Relaxed structures from a DFT study of the reaction O-H* + O-InMe2* → (O)2InMe* + CH4 (later ligand exchange; following O-H* + InMe3 → O-InMe2* + CH4; the grafted In is bonded to one O of the surface) on amorphous SiO2 with 4.1 OH per nm²

They can include metastable forms and reference structures, such as a clean host or a free molecule. Learned potentials proposed many of the starting structures, and made any amorphous part.

A slab (C2H17InO60Si29), relaxed in r2SCAN+rVV10 with the first 34 atoms held:
109
Lattice="12.0481 0 0 -0.1842 12.0409 0 0 0 25" pbc="T T F"
H 6.495 8.504 6
H 1.397 2.37 6.221
H 5.891 4.253 6.189
H 11.44 11.547 6.236
O 0.269 11.591 6.618
O 0.771 2.226 6.933
O 8.161 3.645 7.092
H 10.633 4.226 7.212
Si 6.606 3.958 7.436
Si 6.571 8.685 7.449
Si 0.771 0.764 7.654
O 7.192 10.182 7.744
H 2.94 4.14 7.884
Si 9.444 3.98 8.027
O 5.941 2.668 8.148
O 7.549 7.546 8.092
O 5.076 8.57 8.086
O 2.237 0.405 8.21
O 6.488 5.182 8.481
O 9.145 0.083 8.704
O 11.695 0.874 8.784
O 9.067 5.368 8.81
O 3.884 10.753 8.875
O 9.703 2.679 8.951
Si 7.654 6.183 8.968
Si 7.948 10.878 9.001
Si 3.326 0.06 9.347
Si 10.2 1.178 9.301
Si 4.285 9.267 9.312
O 8.806 9.659 9.647
O 2.968 8.441 9.835
O 6.863 11.426 10.101
O 5.329 9.28 10.562
O 2.308 11.819 10.685
Si 3.016 4.295 9.33
O 3.019 5.892 9.456
O 4.471 1.165 9.661
Si 5.367 2.514 9.668
O 4.385 3.746 9.988
O 1.809 3.597 10.161
O 7.331 6.41 10.542
Si 2.853 7.019 10.569
O 6.534 2.629 10.8
O 10.356 1.09 10.901
Si 9.194 9.478 11.218
O 1.407 6.78 11.27
O 10.681 9.996 11.502
O 11.735 3.265 11.56
O 4.133 7.03 11.578
Si 1.301 3.307 11.674
O 9.004 7.963 11.718
Si 7.107 11.497 11.706
O 9.052 3.184 11.764
Si 10.453 2.354 11.917
Si 4.959 8.403 11.91
O 7.974 0.867 12.018
Si 7.617 2.438 11.996
Si 7.658 7.088 11.966
Si 2.01 0.28 12.14
O 8.173 10.363 12.104
O 1.958 1.915 12.223
O 0.332 11.785 12.361
O 6.407 8.001 12.48
O 1.684 4.57 12.654
Si 1.17 6.121 12.736
O 5.86 11.353 12.729
Si 11.437 10.569 12.809
O 3.975 9.26 12.856
O 7.935 6.083 13.201
O 11.701 6.154 13.326
O 2.753 11.615 13.27
O 10.707 1.818 13.413
O 0.243 9.311 13.356
O 7.146 2.773 13.503
O 1.962 7.161 13.714
O 10.395 11.217 13.889
Si 3.365 10.273 13.961
H 5.225 4.853 14.157
Si 1.167 8.441 14.37
Si 5.926 11.346 14.382
Si 10.284 0.678 14.477
Si 8.183 6.563 14.749
H 8.023 10.637 14.688
O 8.715 0.893 14.775
H 4.26 3.515 14.801
Si 11.209 6.551 14.849
O 9.708 7.108 14.825
O 6.182 0.807 14.937
Si 7.401 1.884 14.879
O 2.287 9.479 14.887
O 7.123 10.362 14.895
O 4.562 10.706 14.938
C 4.676 4.497 15.03
H 7.113 8.57 15.093
H 3.866 5.192 15.251
O 7.127 7.622 15.311
O 0.146 7.735 15.417
H 8.333 4.415 15.654
O 11.167 0.813 15.827
H -0.043 4.699 15.844
O 11.212 5.236 15.799
O 7.969 5.314 15.772
O 7.48 2.831 16.132
H 10.806 1.348 16.536
In 6.049 4.344 16.667
C 6.391 4.682 18.743
H 6.552 5.746 18.911
H 7.287 4.132 19.029
H 5.553 4.351 19.352

A slab (C2H17InO60Si29), relaxed in r2SCAN+rVV10 with the first 34 atoms held:
109
Lattice="12.0481 0 0 -0.1842 12.0409 0 0 0 25" pbc="T T F"
H 6.495 8.504 6
H 1.397 2.37 6.221
H 5.891 4.253 6.189
H 11.44 11.547 6.236
O 0.269 11.591 6.618
O 0.771 2.226 6.933
O 8.161 3.645 7.092
H 10.633 4.226 7.212
Si 6.606 3.958 7.436
Si 6.571 8.685 7.449
Si 0.771 0.764 7.654
O 7.192 10.182 7.744
H 2.94 4.14 7.884
Si 9.444 3.98 8.027
O 5.941 2.668 8.148
O 7.549 7.546 8.092
O 5.076 8.57 8.086
O 2.237 0.405 8.21
O 6.488 5.182 8.481
O 9.145 0.083 8.704
O 11.695 0.874 8.784
O 9.067 5.368 8.81
O 3.884 10.753 8.875
O 9.703 2.679 8.951
Si 7.654 6.183 8.968
Si 7.948 10.878 9.001
Si 3.326 0.06 9.347
Si 10.2 1.178 9.301
Si 4.285 9.267 9.312
O 8.806 9.659 9.647
O 2.968 8.441 9.835
O 6.863 11.426 10.101
O 5.329 9.28 10.562
O 2.308 11.819 10.685
Si 3.017 4.295 9.33
O 3.021 5.892 9.454
O 4.471 1.164 9.661
Si 5.366 2.514 9.667
O 4.385 3.746 9.989
O 1.81 3.6 10.163
O 7.331 6.409 10.542
Si 2.854 7.018 10.568
O 6.535 2.627 10.799
O 10.356 1.091 10.901
Si 9.193 9.478 11.218
O 1.409 6.778 11.268
O 10.68 9.996 11.505
O 11.735 3.265 11.56
O 4.132 7.029 11.579
Si 1.302 3.308 11.675
O 9.003 7.963 11.718
Si 7.107 11.497 11.706
O 9.052 3.184 11.765
Si 10.454 2.355 11.917
Si 4.959 8.402 11.909
O 7.975 0.866 12.019
Si 7.618 2.437 11.995
Si 7.657 7.087 11.967
Si 2.01 0.28 12.141
O 8.172 10.362 12.105
O 1.957 1.914 12.224
O 0.332 11.786 12.363
O 6.406 7.999 12.481
O 1.683 4.569 12.657
Si 1.17 6.121 12.735
O 5.859 11.354 12.727
Si 11.434 10.571 12.811
O 3.975 9.257 12.856
O 7.936 6.084 13.203
O 11.701 6.156 13.324
O 2.754 11.614 13.27
O 10.708 1.82 13.413
O 0.239 9.314 13.361
O 7.141 2.773 13.5
O 1.962 7.164 13.711
O 10.39 11.221 13.889
Si 3.365 10.272 13.961
H 4.966 4.06 14.248
Si 1.167 8.442 14.37
Si 5.926 11.346 14.38
Si 10.282 0.681 14.478
Si 8.185 6.569 14.75
H 8.025 10.63 14.669
O 8.713 0.902 14.779
H 4.676 5.714 14.827
Si 11.208 6.553 14.847
O 9.709 7.116 14.824
O 6.179 0.806 14.936
Si 7.394 1.887 14.879
O 2.288 9.479 14.887
O 7.126 10.364 14.892
O 4.564 10.703 14.937
C 4.666 4.659 15.106
H 7.116 8.576 15.097
O 7.128 7.627 15.314
H 3.654 4.386 15.403
O 0.147 7.734 15.418
H 8.335 4.422 15.647
O 11.165 0.817 15.828
H -0.055 4.688 15.825
O 11.206 5.235 15.793
O 7.976 5.32 15.776
O 7.463 2.837 16.13
H 10.8 1.348 16.537
In 6.066 4.364 16.702
C 6.437 4.618 18.787
H 6.666 5.663 18.989
H 7.294 4.003 19.054
H 5.579 4.323 19.39

A slab (C2H17InO60Si29), relaxed in r2SCAN+rVV10 with the first 34 atoms held:
109
Lattice="12.0481 0 0 -0.1842 12.0409 0 0 0 25" pbc="T T F"
H 6.495 8.504 6
H 1.397 2.37 6.221
H 5.891 4.253 6.189
H 11.44 11.547 6.236
O 0.269 11.591 6.618
O 0.771 2.226 6.933
O 8.161 3.645 7.092
H 10.633 4.226 7.212
Si 6.606 3.958 7.436
Si 6.571 8.685 7.449
Si 0.771 0.764 7.654
O 7.192 10.182 7.744
H 2.94 4.14 7.884
Si 9.444 3.98 8.027
O 5.941 2.668 8.148
O 7.549 7.546 8.092
O 5.076 8.57 8.086
O 2.237 0.405 8.21
O 6.488 5.182 8.481
O 9.145 0.083 8.704
O 11.695 0.874 8.784
O 9.067 5.368 8.81
O 3.884 10.753 8.875
O 9.703 2.679 8.951
Si 7.654 6.183 8.968
Si 7.948 10.878 9.001
Si 3.326 0.06 9.347
Si 10.2 1.178 9.301
Si 4.285 9.267 9.312
O 8.806 9.659 9.647
O 2.968 8.441 9.835
O 6.863 11.426 10.101
O 5.329 9.28 10.562
O 2.308 11.819 10.685
Si 3.022 4.296 9.329
O 3.024 5.893 9.453
O 4.47 1.165 9.66
Si 5.368 2.513 9.668
O 4.39 3.748 9.989
O 1.816 3.598 10.16
O 7.331 6.407 10.543
Si 2.853 7.018 10.568
O 6.535 2.621 10.801
O 10.36 1.094 10.901
Si 9.191 9.477 11.219
O 1.407 6.776 11.266
O 11.737 3.276 11.544
O 10.675 10.001 11.512
O 4.131 7.029 11.579
Si 1.303 3.31 11.67
O 9.004 7.962 11.715
Si 7.106 11.499 11.705
O 9.052 3.187 11.755
Si 10.457 2.366 11.906
Si 4.96 8.401 11.91
O 7.983 0.864 12.02
Si 7.621 2.435 11.996
Si 7.66 7.085 11.967
Si 2.007 0.279 12.141
O 8.165 10.358 12.105
O 1.952 1.913 12.221
O 0.33 11.784 12.371
O 6.408 7.998 12.479
O 1.686 4.569 12.654
Si 1.171 6.12 12.735
O 5.855 11.361 12.722
Si 11.423 10.578 12.822
O 3.978 9.258 12.857
O 7.94 6.085 13.206
O 11.703 6.148 13.328
O 2.754 11.614 13.27
O 10.72 1.841 13.403
O 0.221 9.32 13.382
O 7.153 2.771 13.502
O 1.96 7.171 13.705
O 10.371 11.235 13.892
Si 3.367 10.273 13.961
H 5.259 4.585 14.097
Si 1.163 8.442 14.374
Si 5.93 11.348 14.375
Si 10.294 0.714 14.472
H 8.026 10.603 14.588
O 8.728 0.913 14.794
Si 8.192 6.579 14.751
Si 11.202 6.551 14.847
O 9.712 7.144 14.811
O 6.193 0.804 14.935
Si 7.402 1.893 14.889
O 2.287 9.481 14.887
O 7.136 10.364 14.871
O 4.567 10.706 14.935
H 3.909 3.931 15.04
C 4.7 4.682 15.027
H 4.248 5.673 15.079
H 7.11 8.578 15.087
O 7.129 7.632 15.312
O 0.151 7.724 15.424
H 8.373 4.445 15.675
O 11.234 0.979 15.764
H 11.865 4.59 15.763
O 11.16 5.239 15.794
O 7.994 5.337 15.786
O 7.444 2.849 16.133
H 10.986 0.592 16.604
In 6.053 4.392 16.663
C 6.377 4.608 18.76
H 7.442 4.783 18.91
H 5.81 5.435 19.182
H 6.098 3.687 19.271

A slab (C2H17InO60Si29), relaxed in r2SCAN+rVV10 with the first 34 atoms held:
109
Lattice="12.0481 0 0 -0.1842 12.0409 0 0 0 25" pbc="T T F"
H 6.495 8.504 6
H 1.397 2.37 6.221
H 5.891 4.253 6.189
H 11.44 11.547 6.236
O 0.269 11.59 6.618
O 0.771 2.226 6.933
O 8.161 3.645 7.092
H 10.634 4.226 7.212
Si 6.606 3.958 7.436
Si 6.571 8.685 7.449
Si 0.771 0.764 7.654
O 7.192 10.182 7.744
H 2.94 4.14 7.884
Si 9.444 3.98 8.027
O 5.941 2.668 8.148
O 7.549 7.546 8.092
O 5.076 8.57 8.086
O 2.237 0.405 8.21
O 6.488 5.182 8.481
O 9.145 0.083 8.704
O 11.695 0.874 8.784
O 9.067 5.368 8.81
O 3.884 10.753 8.875
O 9.703 2.679 8.951
Si 7.654 6.183 8.968
Si 7.948 10.878 9
Si 3.326 0.06 9.346
Si 10.2 1.178 9.301
Si 4.285 9.267 9.312
O 8.806 9.659 9.647
O 2.968 8.441 9.835
O 6.863 11.426 10.101
O 5.329 9.28 10.562
O 2.308 11.819 10.685
Si 3.022 4.293 9.325
O 3.02 5.888 9.451
O 4.471 1.164 9.661
Si 5.366 2.514 9.668
O 4.389 3.748 9.99
O 1.815 3.57 10.135
O 7.315 6.416 10.534
Si 2.852 7.016 10.564
O 6.53 2.617 10.805
O 10.352 1.103 10.904
Si 9.182 9.469 11.221
O 1.402 6.78 11.25
O 11.73 3.293 11.524
O 10.661 9.998 11.531
Si 1.3 3.308 11.649
O 4.133 7.026 11.572
O 8.987 7.956 11.712
Si 7.098 11.497 11.705
O 9.036 3.191 11.771
Si 10.452 2.389 11.892
Si 4.958 8.397 11.91
O 7.973 0.863 12.034
Si 7.607 2.435 12.005
Si 7.648 7.071 11.968
Si 1.999 0.269 12.14
O 8.162 10.36 12.111
O 1.926 1.905 12.217
O 0.324 11.766 12.371
O 6.402 7.992 12.492
O 1.707 4.568 12.614
Si 1.169 6.113 12.717
O 5.851 11.35 12.725
Si 11.423 10.56 12.837
O 3.97 9.256 12.852
O 7.929 6.034 13.164
O 11.709 6.132 13.297
O 2.739 11.605 13.275
O 10.734 1.864 13.393
O 0.199 9.3 13.41
O 7.12 2.757 13.514
O 1.967 7.163 13.683
O 10.39 11.249 13.921
Si 3.348 10.256 13.963
Si 10.29 0.732 14.441
Si 1.153 8.403 14.382
H 7.964 10.365 14.412
Si 5.929 11.29 14.378
Si 8.273 6.441 14.72
O 9.731 7.171 14.707
O 8.745 0.956 14.806
H 1.794 2.698 14.789
Si 11.198 6.487 14.836
O 7.109 10.269 14.848
Si 7.372 1.867 14.873
O 2.267 9.465 14.885
O 4.547 10.691 14.939
O 6.223 0.737 14.966
H 7.028 8.294 15.136
O 7.139 7.365 15.381
O 0.163 7.658 15.427
H 2.333 4.229 15.502
O 8.423 5.09 15.617
O 11.24 1.073 15.743
C 1.902 3.253 15.72
O 11.109 5.174 15.731
H 9.378 4.955 15.833
H 7.617 3.719 16.045
O 7.334 2.785 16.174
H 2.566 2.703 16.384
H 11.085 0.564 16.543
In -0.021 3.479 16.596
H 9.647 2.926 17.699
C 10.617 3.131 18.155
H 10.899 2.293 18.791
H 10.53 4.027 18.768

A slab (C2H17InO60Si29), relaxed in r2SCAN+rVV10 with the first 34 atoms held:
109
Lattice="12.0481 0 0 -0.1842 12.0409 0 0 0 27.5" pbc="T T F"
H 6.495 8.504 6
H 1.397 2.37 6.221
H 5.891 4.253 6.189
H 11.44 11.547 6.236
O 0.269 11.59 6.618
O 0.771 2.226 6.933
O 8.161 3.645 7.092
H 10.634 4.226 7.212
Si 6.606 3.958 7.436
Si 6.571 8.685 7.449
Si 0.771 0.764 7.654
O 7.192 10.182 7.744
H 2.94 4.14 7.884
Si 9.444 3.98 8.027
O 5.941 2.668 8.148
O 7.549 7.546 8.092
O 5.076 8.57 8.086
O 2.237 0.405 8.21
O 6.488 5.182 8.481
O 9.145 0.083 8.704
O 11.695 0.874 8.784
O 9.067 5.368 8.81
O 3.884 10.753 8.875
O 9.703 2.679 8.951
Si 7.654 6.183 8.968
Si 7.948 10.878 9
Si 3.326 0.06 9.346
Si 10.2 1.178 9.301
Si 4.285 9.267 9.312
O 8.806 9.659 9.647
O 2.968 8.441 9.835
O 6.863 11.426 10.101
O 5.329 9.28 10.562
O 2.308 11.819 10.685
Si 3.021 4.293 9.325
O 3.021 5.888 9.451
O 4.47 1.164 9.66
Si 5.365 2.514 9.667
O 4.389 3.748 9.989
O 1.815 3.571 10.137
O 7.315 6.415 10.534
Si 2.853 7.016 10.564
O 6.531 2.617 10.802
O 10.354 1.104 10.903
Si 9.185 9.467 11.22
O 1.404 6.778 11.251
O 11.732 3.291 11.527
O 10.666 9.993 11.528
O 4.134 7.026 11.571
Si 1.302 3.307 11.652
O 8.989 7.955 11.71
Si 7.102 11.497 11.705
O 9.037 3.191 11.769
Si 10.452 2.388 11.893
Si 4.96 8.397 11.91
O 7.974 0.865 12.032
Si 7.607 2.437 12.002
Si 7.649 7.071 11.968
Si 2.001 0.268 12.141
O 8.167 10.36 12.109
O 1.928 1.903 12.218
O 0.325 11.765 12.374
O 6.404 7.993 12.492
O 1.709 4.567 12.616
Si 1.171 6.112 12.719
O 5.857 11.349 12.728
Si 11.422 10.56 12.836
O 3.972 9.255 12.852
O 7.931 6.036 13.165
O 11.712 6.128 13.302
O 2.742 11.603 13.275
O 10.731 1.863 13.395
O 0.198 9.305 13.418
O 7.116 2.762 13.508
O 1.968 7.164 13.683
O 10.376 11.247 13.908
Si 3.353 10.255 13.964
Si 10.279 0.728 14.436
Si 1.154 8.404 14.385
H 7.972 10.374 14.412
Si 5.933 11.294 14.381
Si 8.275 6.446 14.721
O 9.734 7.172 14.708
O 8.735 0.962 14.802
H 1.788 2.687 14.796
Si 11.2 6.486 14.84
Si 7.363 1.874 14.87
O 2.272 9.461 14.887
O 7.121 10.286 14.858
O 4.553 10.689 14.939
O 6.213 0.745 14.963
H 7.032 8.302 15.132
O 7.142 7.373 15.38
O 0.167 7.655 15.43
H 2.314 4.223 15.508
O 8.421 5.096 15.621
O 11.223 1.048 15.747
C 1.887 3.245 15.726
O 11.108 5.174 15.736
H 9.375 4.96 15.838
H 7.61 3.726 16.043
O 7.322 2.793 16.169
H 2.553 2.699 16.394
H 11.044 0.533 16.539
In -0.037 3.467 16.6
H 9.623 2.913 17.693
C 10.592 3.122 18.152
H 10.873 2.287 18.792
H 10.501 4.021 18.761

A slab (CH13InO60Si29), relaxed in r2SCAN+rVV10 with the first 34 atoms held:
104
Lattice="12.0481 0 0 -0.1842 12.0409 0 0 0 27.5" pbc="T T F"
H 6.495 8.504 6
H 1.397 2.37 6.221
H 5.891 4.253 6.189
H 11.44 11.547 6.236
O 0.269 11.59 6.618
O 0.771 2.226 6.933
O 8.161 3.645 7.092
H 10.634 4.226 7.212
Si 6.606 3.958 7.436
Si 6.571 8.685 7.449
Si 0.771 0.764 7.654
O 7.192 10.182 7.744
H 2.94 4.14 7.884
Si 9.444 3.98 8.027
O 5.941 2.668 8.148
O 7.549 7.546 8.092
O 5.076 8.57 8.086
O 2.237 0.405 8.21
O 6.488 5.182 8.481
O 9.145 0.083 8.704
O 11.695 0.874 8.784
O 9.067 5.368 8.81
O 3.884 10.753 8.875
O 9.703 2.679 8.951
Si 7.654 6.183 8.968
Si 7.948 10.878 9
Si 3.326 0.06 9.346
Si 10.2 1.178 9.301
Si 4.285 9.267 9.312
O 8.806 9.659 9.647
O 2.968 8.441 9.835
O 6.863 11.426 10.101
O 5.329 9.28 10.562
O 2.308 11.819 10.685
Si 3.013 4.298 9.33
O 3.014 5.893 9.459
O 4.47 1.164 9.662
Si 5.361 2.517 9.665
O 4.383 3.749 9.988
O 1.809 3.587 10.154
O 7.329 6.414 10.539
Si 2.849 7.02 10.574
O 6.531 2.627 10.797
O 10.352 1.093 10.901
Si 9.191 9.47 11.218
O 1.408 6.781 11.276
O 10.675 10.001 11.502
O 11.736 3.27 11.553
O 4.135 7.03 11.577
Si 1.305 3.314 11.672
O 8.999 7.96 11.716
Si 7.107 11.496 11.704
O 9.049 3.186 11.767
Si 10.456 2.364 11.907
Si 4.965 8.398 11.911
O 7.973 0.867 12.025
Si 7.616 2.439 11.986
Si 7.66 7.073 11.976
Si 2.01 0.282 12.138
O 8.176 10.366 12.109
O 1.953 1.915 12.224
O 0.329 11.793 12.363
O 6.412 8 12.485
O 1.696 4.572 12.642
Si 1.168 6.119 12.747
O 5.863 11.359 12.731
Si 11.447 10.56 12.801
O 3.981 9.264 12.854
O 7.933 6.05 13.186
O 11.704 6.16 13.325
O 0.266 9.315 13.338
O 2.747 11.616 13.275
O 10.707 1.822 13.403
O 7.132 2.757 13.501
O 1.973 7.163 13.713
O 10.419 11.213 13.905
Si 3.361 10.268 13.959
Si 1.168 8.431 14.369
Si 5.935 11.306 14.382
Si 10.302 0.679 14.466
H 8.002 10.448 14.501
O 8.742 0.902 14.795
Si 7.406 1.841 14.832
Si 8.229 6.475 14.755
O 9.709 7.171 14.756
Si 11.199 6.548 14.857
O 2.28 9.486 14.888
O 7.122 10.307 14.869
O 4.556 10.707 14.94
O 6.217 0.763 14.966
H 7.073 8.415 15.095
O 7.125 7.482 15.347
O 0.135 7.755 15.411
O 8.244 5.165 15.684
O 11.27 5.264 15.802
H 12.019 0.75 15.922
O 11.083 0.952 15.864
H 7.404 3.779 15.882
O 7.493 2.817 16.11
In 9.765 4.285 16.714
H 10.12 2.061 18.078
C 9.881 3.062 18.429
H 8.909 3.067 18.916
H 10.658 3.431 19.095

A slab (CH13InO60Si29), relaxed in r2SCAN+rVV10 with the first 34 atoms held:
104
Lattice="12.0481 0 0 -0.1842 12.0409 0 0 0 27.5" pbc="T T F"
H 6.495 8.504 6
H 1.397 2.37 6.221
H 5.891 4.253 6.189
H 11.44 11.547 6.236
O 0.269 11.59 6.618
O 0.771 2.226 6.933
O 8.161 3.645 7.092
H 10.634 4.226 7.212
Si 6.606 3.958 7.436
Si 6.571 8.685 7.449
Si 0.771 0.764 7.654
O 7.192 10.182 7.744
H 2.94 4.14 7.884
Si 9.444 3.98 8.027
O 5.941 2.668 8.148
O 7.549 7.546 8.092
O 5.076 8.57 8.086
O 2.237 0.405 8.21
O 6.488 5.182 8.481
O 9.145 0.083 8.704
O 11.695 0.874 8.784
O 9.067 5.368 8.81
O 3.884 10.753 8.875
O 9.703 2.679 8.951
Si 7.654 6.183 8.968
Si 7.948 10.878 9
Si 3.326 0.06 9.346
Si 10.2 1.178 9.301
Si 4.285 9.267 9.312
O 8.806 9.659 9.647
O 2.968 8.441 9.835
O 6.863 11.426 10.101
O 5.329 9.28 10.562
O 2.308 11.819 10.685
Si 3.013 4.297 9.329
O 3.015 5.893 9.457
O 4.471 1.164 9.662
Si 5.361 2.517 9.664
O 4.382 3.748 9.988
O 1.808 3.588 10.153
O 7.329 6.415 10.539
Si 2.85 7.019 10.573
O 6.531 2.627 10.796
O 10.35 1.094 10.902
Si 9.19 9.471 11.218
O 1.409 6.781 11.273
O 10.673 10.005 11.505
O 11.735 3.27 11.552
O 4.136 7.028 11.575
Si 1.304 3.314 11.671
O 8.999 7.961 11.717
Si 7.105 11.495 11.704
O 9.046 3.186 11.769
Si 10.454 2.365 11.907
Si 4.965 8.397 11.911
O 7.969 0.868 12.027
Si 7.613 2.44 11.987
Si 7.66 7.073 11.977
Si 2.01 0.283 12.138
O 8.176 10.367 12.11
O 1.954 1.916 12.223
O 0.329 11.795 12.365
O 6.411 7.999 12.487
O 1.695 4.572 12.641
Si 1.168 6.12 12.744
O 5.861 11.353 12.729
Si 11.445 10.565 12.805
O 3.979 9.262 12.852
O 7.935 6.047 13.183
O 11.704 6.163 13.319
O 0.262 9.317 13.34
O 2.747 11.615 13.274
O 10.705 1.825 13.403
O 7.124 2.758 13.5
O 1.971 7.165 13.71
O 10.419 11.218 13.911
Si 3.36 10.266 13.958
Si 1.166 8.432 14.368
Si 5.934 11.299 14.379
Si 10.297 0.685 14.469
H 7.997 10.43 14.482
O 8.737 0.913 14.795
Si 7.394 1.842 14.832
Si 8.235 6.461 14.754
O 9.711 7.164 14.757
Si 11.203 6.545 14.853
O 2.278 9.487 14.887
O 7.123 10.3 14.866
O 4.556 10.7 14.94
O 6.212 0.756 14.961
H 7.07 8.392 15.105
O 7.127 7.459 15.356
O 0.136 7.753 15.41
O 8.261 5.143 15.675
O 11.283 5.258 15.794
H 12.002 0.741 15.94
O 11.074 0.969 15.867
H 7.396 3.775 15.888
O 7.464 2.811 16.114
In 9.785 4.262 16.697
H 9.156 2.318 18.382
H 10.927 2.569 18.401
C 9.955 3.053 18.42
H 9.859 3.679 19.305

A slab (CH13InO60Si29), relaxed in r2SCAN+rVV10 with the first 34 atoms held:
104
Lattice="12.0481 0 0 -0.1842 12.0409 0 0 0 27.5" pbc="T T F"
H 6.495 8.504 6
H 1.397 2.37 6.221
H 5.891 4.253 6.189
H 11.44 11.547 6.236
O 0.269 11.59 6.618
O 0.771 2.226 6.933
O 8.161 3.645 7.092
H 10.634 4.226 7.212
Si 6.606 3.958 7.436
Si 6.571 8.685 7.449
Si 0.771 0.764 7.654
O 7.192 10.182 7.744
H 2.94 4.14 7.884
Si 9.444 3.98 8.027
O 5.941 2.668 8.148
O 7.549 7.546 8.092
O 5.076 8.57 8.086
O 2.237 0.405 8.21
O 6.488 5.182 8.481
O 9.145 0.083 8.704
O 11.695 0.874 8.784
O 9.067 5.368 8.81
O 3.884 10.753 8.875
O 9.703 2.679 8.951
Si 7.654 6.183 8.968
Si 7.948 10.878 9
Si 3.326 0.06 9.346
Si 10.2 1.178 9.301
Si 4.285 9.267 9.312
O 8.806 9.659 9.647
O 2.968 8.441 9.835
O 6.863 11.426 10.101
O 5.329 9.28 10.562
O 2.308 11.819 10.685
Si 3.013 4.293 9.329
O 3.005 5.89 9.457
O 4.469 1.166 9.661
Si 5.362 2.516 9.663
O 4.385 3.75 9.988
O 1.811 3.58 10.151
O 7.317 6.408 10.539
Si 2.836 7.018 10.569
O 6.542 2.628 10.781
O 10.347 1.087 10.901
Si 9.193 9.471 11.218
O 1.395 6.783 11.272
O 11.736 3.269 11.545
O 10.68 9.984 11.515
O 4.12 7.029 11.575
Si 1.303 3.309 11.669
O 8.992 7.954 11.705
Si 7.104 11.484 11.717
O 9.055 3.177 11.771
Si 10.463 2.354 11.913
Si 4.948 8.4 11.901
O 7.951 0.867 12.049
Si 7.615 2.442 11.979
Si 7.655 7.077 11.966
Si 2.006 0.278 12.138
O 8.173 10.354 12.096
O 1.949 1.911 12.223
O 0.333 11.774 12.36
O 6.383 7.971 12.493
O 1.702 4.572 12.635
Si 1.172 6.118 12.745
Si 11.433 10.563 12.82
O 5.872 11.321 12.756
O 3.983 9.255 12.867
O 7.934 6.062 13.191
O 11.715 6.148 13.344
O 2.752 11.618 13.272
O 10.735 1.814 13.402
O 0.244 9.316 13.38
O 7.11 2.812 13.475
O 1.98 7.17 13.702
O 10.412 11.233 13.907
Si 3.373 10.281 13.964
Si 1.177 8.432 14.378
Si 5.968 11.327 14.416
Si 10.288 0.689 14.479
Si 8.275 6.54 14.727
O 8.762 1.054 14.827
Si 7.383 1.903 14.814
O 9.747 7.211 14.756
H 6.348 7.64 14.85
O 6.207 0.814 14.934
Si 11.22 6.539 14.875
O 2.296 9.484 14.89
O 4.567 10.716 14.943
H 7.324 9.57 14.976
O 7.237 10.539 14.985
O 7.25 7.748 15.163
O 0.178 7.721 15.437
O 8.181 5.307 15.743
O 11.213 5.248 15.811
O 11.09 0.936 15.872
H 7.274 3.855 15.858
H 11.975 0.578 15.963
O 7.424 2.91 16.083
In 9.676 4.276 16.69
H 9.944 2.008 17.991
C 9.809 3.016 18.378
H 8.878 3.086 18.934
H 10.658 3.308 18.99

A slab (CH13InO60Si29), relaxed in r2SCAN+rVV10 with the first 34 atoms held:
104
Lattice="12.0481 0 0 -0.1842 12.0409 0 0 0 27.5" pbc="T T F"
H 6.495 8.504 6
H 1.397 2.37 6.221
H 5.891 4.253 6.189
H 11.44 11.547 6.236
O 0.269 11.59 6.618
O 0.771 2.226 6.933
O 8.161 3.645 7.092
H 10.634 4.226 7.212
Si 6.606 3.958 7.436
Si 6.571 8.685 7.449
Si 0.771 0.764 7.654
O 7.192 10.182 7.744
H 2.94 4.14 7.884
Si 9.444 3.98 8.027
O 5.941 2.668 8.148
O 7.549 7.546 8.092
O 5.076 8.57 8.086
O 2.237 0.405 8.21
O 6.488 5.182 8.481
O 9.145 0.083 8.704
O 11.695 0.874 8.784
O 9.067 5.368 8.81
O 3.884 10.753 8.875
O 9.703 2.679 8.951
Si 7.654 6.183 8.968
Si 7.948 10.878 9
Si 3.326 0.06 9.346
Si 10.2 1.178 9.301
Si 4.285 9.267 9.312
O 8.806 9.659 9.647
O 2.968 8.441 9.835
O 6.863 11.426 10.101
O 5.329 9.28 10.562
O 2.308 11.819 10.685
Si 3.014 4.297 9.329
O 3.015 5.892 9.458
O 4.47 1.165 9.662
Si 5.361 2.517 9.665
O 4.384 3.749 9.988
O 1.81 3.585 10.152
O 7.329 6.414 10.539
Si 2.849 7.019 10.573
O 6.531 2.625 10.798
O 10.351 1.094 10.901
Si 9.189 9.47 11.219
O 1.407 6.781 11.273
O 11.735 3.272 11.548
O 10.673 10.002 11.507
O 4.134 7.03 11.577
Si 1.304 3.314 11.67
O 8.998 7.96 11.717
Si 7.106 11.496 11.704
O 9.046 3.188 11.764
Si 10.454 2.367 11.903
Si 4.964 8.398 11.911
O 7.972 0.867 12.027
Si 7.615 2.439 11.986
Si 7.659 7.072 11.976
Si 2.008 0.281 12.138
O 8.174 10.366 12.109
O 1.951 1.915 12.224
O 0.327 11.793 12.363
O 6.411 7.999 12.485
O 1.695 4.572 12.64
Si 1.167 6.12 12.744
O 5.861 11.358 12.73
Si 11.444 10.563 12.806
O 3.981 9.264 12.855
O 7.933 6.047 13.185
O 11.702 6.159 13.32
O 0.259 9.317 13.346
O 2.744 11.615 13.275
O 10.705 1.828 13.4
O 7.133 2.758 13.502
O 1.97 7.165 13.709
O 10.417 11.221 13.908
Si 3.359 10.267 13.96
Si 1.165 8.43 14.371
Si 5.934 11.304 14.38
Si 10.303 0.689 14.467
H 7.999 10.44 14.493
O 8.745 0.909 14.804
Si 7.405 1.843 14.834
Si 8.229 6.47 14.755
O 9.709 7.165 14.757
Si 11.198 6.541 14.854
O 2.279 9.484 14.889
O 7.121 10.303 14.866
O 4.555 10.707 14.94
O 6.219 0.761 14.965
H 7.07 8.408 15.094
O 7.124 7.476 15.348
O 0.136 7.745 15.412
O 8.245 5.159 15.683
O 11.271 5.252 15.793
H -0.003 0.873 15.883
O 11.091 0.975 15.859
H 7.401 3.782 15.883
O 7.48 2.819 16.113
In 9.767 4.274 16.707
H 10.062 2.041 18.071
C 9.881 3.053 18.424
H 8.928 3.104 18.944
H 10.696 3.389 19.061
